Relaxed structures: RuCu3Al6

Shear strain was applied to RuCu3Al6 between [1-100] and [0001]. The strain is the decrease of the right angle between them, in hundredths of a radian. Only the atoms relaxed in the strained cells.

RuCu3Al6 (P3m1), relaxed in GAM (VASP):
{"group": "P3m1", "cell": {"a": 4.138, "c": 10.2}, "sites": [["Al", "1a", 0, 0, 0.2504], ["Al", "1a", 0, 0, 0.7531], ["Al", "1b", "1/3", "2/3", 0.3949], ["Al", "1b", "1/3", "2/3", 0.8942], ["Al", "1c", "2/3", "1/3", 0.0547], ["Al", "1c", "2/3", "1/3", 0.5752], ["Cu", "1a", 0, 0, 0.4994], ["Cu", "1b", "1/3", "2/3", 0.1498], ["Cu", "1b", "1/3", "2/3", 0.6419], ["Ru", "1a", 0, 0, 0.0012]]}

RuCu3Al6 (P3m1), +1.2% shear strain between [1-100] and [0001], relaxed in r2SCAN (our DFT code):
{"group": "Cm", "cell": {"a": 7.143, "b": 4.124, "c": 10.078, "beta": 90.69}, "sites": [["Al", "2a", 0.0008, 0, 0.2495], ["Al", "2a", 0.1659, 0.5, 0.8964], ["Al", "2a", 0.1667, 0.5, 0.3962], ["Al", "2a", 0.3332, 0, 0.5751], ["Al", "2a", 0.3338, 0, 0.0487], ["Al", "2a", 0.4992, 0.5, 0.7531], ["Cu", "2a", 0.1665, 0.5, 0.6431], ["Cu", "2a", 0.1674, 0.5, 0.1539], ["Cu", "2a", 0.5, 0.5, 0.4975], ["Ru", "2a", 0.4998, 0.5, 0.0012]]}

RuCu3Al6 (P3m1), +1.2% shear strain between [1-100] and [0001], relaxed in PBEsol (our DFT code):
{"group": "Cm", "cell": {"a": 7.129, "b": 4.116, "c": 10.068, "beta": 90.69}, "sites": [["Al", "2a", 0.0009, 0, 0.2498], ["Al", "2a", 0.1658, 0.5, 0.8959], ["Al", "2a", 0.1668, 0.5, 0.3954], ["Al", "2a", 0.3332, 0, 0.5754], ["Al", "2a", 0.3337, 0, 0.0501], ["Al", "2a", 0.4992, 0.5, 0.7533], ["Cu", "2a", 0.1665, 0.5, 0.6427], ["Cu", "2a", 0.1675, 0.5, 0.1529], ["Cu", "2a", 0.4999, 0.5, 0.498], ["Ru", "2a", 0.4998, 0.5, 0.0013]]}

RuCu3Al6 (P3m1), +1.2% shear strain between [1-100] and [0001], relaxed in GAM (VASP):
{"group": "Cm", "cell": {"a": 7.167, "b": 4.138, "c": 10.2, "beta": 90.69}, "sites": [["Al", "2a", 0.001, 0, 0.2504], ["Al", "2a", 0.1657, 0.5, 0.8942], ["Al", "2a", 0.1663, 0.5, 0.3949], ["Al", "2a", 0.3332, 0, 0.5752], ["Al", "2a", 0.3337, 0, 0.0547], ["Al", "2a", 0.4997, 0.5, 0.7531], ["Cu", "2a", 0.1668, 0.5, 0.6419], ["Cu", "2a", 0.1678, 0.5, 0.1498], ["Cu", "2a", 0.4994, 0.5, 0.4994], ["Ru", "2a", 0.4997, 0.5, 0.0012]]}

RuCu3Al6 (P3m1), +1.2% shear strain between [1-100] and [0001], relaxed in HSE06 (our DFT code):
{"group": "Cm", "cell": {"a": 7.166, "b": 4.137, "c": 10.127, "beta": 90.69}, "sites": [["Al", "2a", 0.001, 0, 0.2482], ["Al", "2a", 0.1658, 0.5, 0.8979], ["Al", "2a", 0.1666, 0.5, 0.3955], ["Al", "2a", 0.3332, 0, 0.5771], ["Al", "2a", 0.3338, 0, 0.0437], ["Al", "2a", 0.4991, 0.5, 0.7563], ["Cu", "2a", 0.1666, 0.5, 0.6425], ["Cu", "2a", 0.1675, 0.5, 0.1531], ["Cu", "2a", 0.4998, 0.5, 0.4989], ["Ru", "2a", 0.4998, 0.5, 0.0017]]}

RuCu3Al6 (P3m1), +2.4% shear strain between [1-100] and [0001], relaxed in r2SCAN (our DFT code):
{"group": "Cm", "cell": {"a": 7.143, "b": 4.124, "c": 10.079, "beta": 91.38}, "sites": [["Al", "2a", 0.0017, 0, 0.2495], ["Al", "2a", 0.165, 0.5, 0.8964], ["Al", "2a", 0.1668, 0.5, 0.3962], ["Al", "2a", 0.3331, 0, 0.5751], ["Al", "2a", 0.3342, 0, 0.0488], ["Al", "2a", 0.4984, 0.5, 0.7531], ["Cu", "2a", 0.1664, 0.5, 0.6431], ["Cu", "2a", 0.1681, 0.5, 0.1539], ["Cu", "2a", 0.4999, 0.5, 0.4975], ["Ru", "2a", 0.4997, 0.5, 0.0012]]}

RuCu3Al6 (P3m1), +2.4% shear strain between [1-100] and [0001], relaxed in PBEsol (our DFT code):
{"group": "Cm", "cell": {"a": 7.129, "b": 4.116, "c": 10.068, "beta": 91.38}, "sites": [["Al", "2a", 0.0019, 0, 0.2498], ["Al", "2a", 0.1649, 0.5, 0.8959], ["Al", "2a", 0.1668, 0.5, 0.3954], ["Al", "2a", 0.3331, 0, 0.5754], ["Al", "2a", 0.3342, 0, 0.0501], ["Al", "2a", 0.4984, 0.5, 0.7533], ["Cu", "2a", 0.1664, 0.5, 0.6426], ["Cu", "2a", 0.1683, 0.5, 0.153], ["Cu", "2a", 0.4999, 0.5, 0.498], ["Ru", "2a", 0.4996, 0.5, 0.0013]]}

RuCu3Al6 (P3m1), +2.4% shear strain between [1-100] and [0001], relaxed in GAM (VASP):
{"group": "Cm", "cell": {"a": 7.167, "b": 4.138, "c": 10.201, "beta": 91.38}, "sites": [["Al", "2a", 0.0021, 0, 0.2503], ["Al", "2a", 0.1648, 0.5, 0.8942], ["Al", "2a", 0.1657, 0.5, 0.3949], ["Al", "2a", 0.333, 0, 0.5752], ["Al", "2a", 0.3341, 0, 0.0548], ["Al", "2a", 0.4995, 0.5, 0.7531], ["Cu", "2a", 0.167, 0.5, 0.6419], ["Cu", "2a", 0.1688, 0.5, 0.1498], ["Cu", "2a", 0.4988, 0.5, 0.4994], ["Ru", "2a", 0.4994, 0.5, 0.0012]]}

RuCu3Al6 (P3m1), +2.4% shear strain between [1-100] and [0001], relaxed in HSE06 (our DFT code):
{"group": "Cm", "cell": {"a": 7.166, "b": 4.137, "c": 10.128, "beta": 91.38}, "sites": [["Al", "2a", 0.0021, 0, 0.2482], ["Al", "2a", 0.165, 0.5, 0.8978], ["Al", "2a", 0.1665, 0.5, 0.3955], ["Al", "2a", 0.333, 0, 0.5771], ["Al", "2a", 0.3342, 0, 0.0437], ["Al", "2a", 0.4982, 0.5, 0.7563], ["Cu", "2a", 0.1665, 0.5, 0.6425], ["Cu", "2a", 0.1683, 0.5, 0.1531], ["Cu", "2a", 0.4996, 0.5, 0.4989], ["Ru", "2a", 0.4997, 0.5, 0.0017]]}

RuCu3Al6 (P3m1), +3.6% shear strain between [1-100] and [0001], relaxed in r2SCAN (our DFT code):
{"group": "Cm", "cell": {"a": 7.144, "b": 4.124, "c": 10.08, "beta": 92.06}, "sites": [["Al", "2a", 0.0027, 0, 0.2495], ["Al", "2a", 0.1641, 0.5, 0.8964], ["Al", "2a", 0.1667, 0.5, 0.3962], ["Al", "2a", 0.333, 0, 0.5751], ["Al", "2a", 0.3346, 0, 0.0488], ["Al", "2a", 0.4977, 0.5, 0.753], ["Cu", "2a", 0.1662, 0.5, 0.6431], ["Cu", "2a", 0.1689, 0.5, 0.154], ["Cu", "2a", 0.4999, 0.5, 0.4975], ["Ru", "2a", 0.4995, 0.5, 0.0011]]}

RuCu3Al6 (P3m1), +3.6% shear strain between [1-100] and [0001], relaxed in PBEsol (our DFT code):
{"group": "Cm", "cell": {"a": 7.13, "b": 4.116, "c": 10.069, "beta": 92.06}, "sites": [["Al", "2a", 0.0029, 0, 0.2498], ["Al", "2a", 0.1641, 0.5, 0.8959], ["Al", "2a", 0.1667, 0.5, 0.3955], ["Al", "2a", 0.3329, 0, 0.5754], ["Al", "2a", 0.3346, 0, 0.0501], ["Al", "2a", 0.4977, 0.5, 0.7533], ["Cu", "2a", 0.1662, 0.5, 0.6426], ["Cu", "2a", 0.1691, 0.5, 0.153], ["Cu", "2a", 0.4998, 0.5, 0.498], ["Ru", "2a", 0.4994, 0.5, 0.0013]]}

RuCu3Al6 (P3m1), +3.6% shear strain between [1-100] and [0001], relaxed in GAM (VASP):
{"group": "Cm", "cell": {"a": 7.168, "b": 4.138, "c": 10.201, "beta": 92.06}, "sites": [["Al", "2a", 0.0033, 0, 0.2503], ["Al", "2a", 0.1638, 0.5, 0.8943], ["Al", "2a", 0.1651, 0.5, 0.3949], ["Al", "2a", 0.3327, 0, 0.5752], ["Al", "2a", 0.3346, 0, 0.0549], ["Al", "2a", 0.4994, 0.5, 0.7531], ["Cu", "2a", 0.1671, 0.5, 0.6419], ["Cu", "2a", 0.1699, 0.5, 0.1498], ["Cu", "2a", 0.4982, 0.5, 0.4993], ["Ru", "2a", 0.4992, 0.5, 0.0011]]}

RuCu3Al6 (P3m1), +3.6% shear strain between [1-100] and [0001], relaxed in HSE06 (our DFT code):
{"group": "Cm", "cell": {"a": 7.167, "b": 4.137, "c": 10.129, "beta": 92.06}, "sites": [["Al", "2a", 0.0034, 0, 0.2482], ["Al", "2a", 0.1641, 0.5, 0.8978], ["Al", "2a", 0.1664, 0.5, 0.3955], ["Al", "2a", 0.3328, 0, 0.5771], ["Al", "2a", 0.3347, 0, 0.0437], ["Al", "2a", 0.4974, 0.5, 0.7563], ["Cu", "2a", 0.1664, 0.5, 0.6425], ["Cu", "2a", 0.1692, 0.5, 0.1531], ["Cu", "2a", 0.4995, 0.5, 0.4989], ["Ru", "2a", 0.4996, 0.5, 0.0017]]}
